Relaxed structures from a DFT study of these cases:
- bulk polar (Pca21) ZrO2; stress-free
- bulk rock-salt TaN; stress-free
- a shorted capacitor of polar (Pca21) ZrO2 (001) between Ta-ended TaN(111) electrodes; 8 cation planes thick, rock-salt TaN strained to fit the film, abrupt single-domain model

They can include metastable forms, forms that only their symmetry keeps from distorting, and reference structures, such as a clean host or a free molecule. Many lattices were held, and may come from another functional. Learned potentials proposed many of the starting structures, and made any amorphous part.

A periodic stack of film and electrode (30 N, 96 O, 40 Ta and 48 Zr atoms), relaxed in r2SCAN+rVV10 with its third lattice vector free:
214
Lattice="5.2694 0 0 0 15.1772 0 1.7362 0.9604 31.0998" pbc="T T T"
Zr 2.514 7.533 0.095
Zr 5.149 10.12 0.073
O 3.438 0.932 0.716
O 0.775 6.666 0.728
O 3.39 11.042 0.696
O 0.768 11.766 0.697
O 0.837 1.517 0.795
O 3.4 5.916 0.796
O 4.031 3.532 1.083
O 1.361 4.013 1.079
O 4.044 8.593 1.108
O 1.424 9.085 1.109
O 4.043 13.693 1.079
O 1.416 14.118 1.18
Zr 0.144 2.6 2.477
Zr 2.767 4.914 2.499
Zr 0.146 7.625 2.509
Zr 2.786 10.059 2.5
Zr 0.147 12.778 2.489
Zr 2.776 15.112 2.488
O 4.576 11.021 3.137
O 4.561 0.904 3.197
O 1.924 1.616 3.218
O 4.547 5.95 3.209
O 1.933 6.662 3.169
O 1.916 11.745 3.177
O 3.842 3.572 3.714
O 1.196 3.977 3.709
O 3.841 8.657 3.701
O 1.209 9.037 3.701
O 3.837 13.711 3.701
O 1.208 14.114 3.74
Zr 2.452 2.599 5.044
Zr 5.087 4.964 5.039
Zr 2.463 7.666 5.022
Zr 5.098 10.034 5.014
Zr 2.45 12.737 5.035
Zr 5.087 15.094 5.041
O 3.307 0.884 5.705
O 0.671 1.629 5.707
O 3.309 5.947 5.693
O 0.677 6.693 5.676
O 3.308 11.002 5.657
O 0.672 11.753 5.682
O 4.023 3.581 6.271
O 1.388 3.996 6.268
O 4.03 8.647 6.256
O 1.394 9.055 6.257
O 4.019 13.697 6.271
O 1.384 14.113 6.283
Zr 5.421 2.609 7.572
Zr 2.788 4.968 7.566
Zr 5.425 7.679 7.557
Zr 2.789 10.03 7.556
Zr 5.424 12.732 7.573
Zr 2.79 15.077 7.579
O 4.577 0.877 8.219
O 1.946 1.638 8.208
O 4.582 5.943 8.199
O 1.941 6.702 8.203
O 4.579 10.993 8.189
O 1.947 11.764 8.194
O 3.862 3.586 8.807
O 1.228 3.995 8.807
O 3.862 8.643 8.803
O 1.226 9.062 8.808
O 3.863 13.694 8.825
O 1.229 14.115 8.826
Zr 2.465 2.606 10.092
Zr 5.099 4.973 10.088
Zr 2.455 7.684 10.092
Zr 5.079 10.031 10.099
Zr 2.443 12.728 10.113
Zr 5.087 15.072 10.112
O 3.298 0.868 10.738
O 0.663 1.645 10.718
O 3.298 5.937 10.713
O 0.669 6.71 10.728
O 3.272 10.975 10.699
O 0.637 11.78 10.704
O 4.026 3.583 11.333
O 1.391 3.997 11.337
O 4.002 8.636 11.352
O 1.372 9.064 11.353
O 4.003 13.689 11.368
O 1.363 14.12 11.373
Zr 5.432 2.604 12.606
Zr 2.801 4.971 12.602
Zr 5.432 7.698 12.624
Zr 2.778 10.038 12.638
Zr 2.797 15.058 12.643
Zr 5.415 12.723 12.656
O 4.601 0.866 13.247
O 1.971 1.655 13.221
O 4.611 5.925 13.209
O 4.609 10.933 13.165
O 1.976 11.82 13.172
O 1.959 6.705 13.254
O 3.89 3.587 13.862
O 1.259 3.989 13.87
O 3.874 8.617 13.903
O 1.233 9.068 13.903
O 3.868 13.683 13.917
O 1.244 14.142 13.923
Zr 2.49 2.585 15.102
Zr 5.136 4.995 15.085
Zr 2.442 7.668 15.165
Zr 5.018 10.02 15.15
Zr 2.376 12.748 15.179
Zr 5.075 15.092 15.181
O 3.197 10.943 15.578
O 5.817 11.824 15.555
O 3.298 0.87 15.729
O 3.376 5.96 15.733
O 5.987 1.638 15.761
O 5.945 6.704 15.755
O 4.096 3.609 16.415
O 1.282 9.082 16.448
O 1.459 3.986 16.461
O 3.899 8.588 16.517
O 3.894 13.688 16.457
O 1.235 14.171 16.547
Zr 5.517 2.693 17.648
Zr 2.929 4.909 17.613
Zr 2.688 10.063 17.632
Zr 5.282 12.682 17.634
Zr 5.485 7.796 17.706
Zr 2.839 14.977 17.746
O 1.944 11.982 17.924
O 4.605 10.739 17.959
O 4.305 1.184 18.176
O 1.88 6.548 18.15
O 1.735 1.382 18.722
O 4.706 6.096 18.825
Ta 4.459 10.648 20.008
Ta 1.856 12.096 19.957
Ta 1.488 5.968 20.058
Ta 4.319 1.441 20.18
Ta 4.167 4.534 20.214
Ta 1.514 2.923 20.266
Ta 4.211 7.538 20.335
Ta 4.319 13.616 20.32
Ta 1.623 9.13 20.361
Ta 1.546 15.155 20.368
N 2.627 1.482 21.435
N 2.397 4.514 21.42
N 2.409 7.442 21.399
N 2.658 10.675 21.371
N 2.476 13.576 21.45
N 4.997 3.029 21.633
N 5.087 6 21.625
N 5.02 9.058 21.575
N 5.093 12.08 21.6
N 4.996 15.162 21.709
Ta 6.038 1.511 22.822
Ta 3.19 5.985 22.808
Ta 6.075 7.571 22.796
Ta 3.157 9.086 22.781
Ta 6.099 10.576 22.789
Ta 3.166 12.064 22.843
Ta 6.074 13.611 22.838
Ta 3.111 2.98 22.882
Ta 6.092 4.466 22.915
Ta 3.152 15.127 22.868
N 4.208 7.538 23.918
N 4.231 10.565 23.935
N 4.212 1.493 24.009
N 4.199 4.502 24.005
N 4.2 13.618 23.979
N 1.42 6.047 24.252
N 1.428 9.049 24.266
N 1.381 12.092 24.257
N 1.389 15.133 24.282
N 1.391 2.959 24.383
Ta 4.828 6.046 25.429
Ta 2.5 7.534 25.386
Ta 4.816 9.06 25.356
Ta 2.461 10.595 25.4
Ta 4.797 12.101 25.41
Ta 2.452 13.597 25.442
Ta 4.819 15.127 25.431
Ta 2.452 1.423 25.474
Ta 4.799 3.004 25.473
Ta 2.454 4.529 25.476
N 5.837 1.414 26.832
N 5.821 7.539 26.816
N 5.803 10.575 26.779
N 5.813 13.59 26.829
N 5.821 4.555 26.871
N 3.171 6.043 26.93
N 3.199 9.042 26.868
N 3.17 12.09 26.931
N 3.184 15.068 26.939
N 3.163 2.999 26.951
Ta 4.938 9.076 28.149
Ta 4.968 2.987 28.235
Ta 2.274 7.567 28.205
Ta 2.277 10.564 28.196
Ta 4.951 12.104 28.223
Ta 2.338 1.442 28.27
Ta 2.32 4.549 28.321
Ta 4.932 6.04 28.283
Ta 2.288 13.58 28.29
Ta 4.953 15.134 28.258
O 5.748 7.636 29.526
O 3.195 9.045 29.463
O 5.785 10.514 29.454
O 5.784 13.591 29.535
O 3.151 6.188 29.552
O 3.139 15.035 29.61
Zr 4.19 3.48 31.038
Zr 6.837 5.935 31.042
Zr 6.848 0.977 31.077
Zr 4.204 13.675 31.065
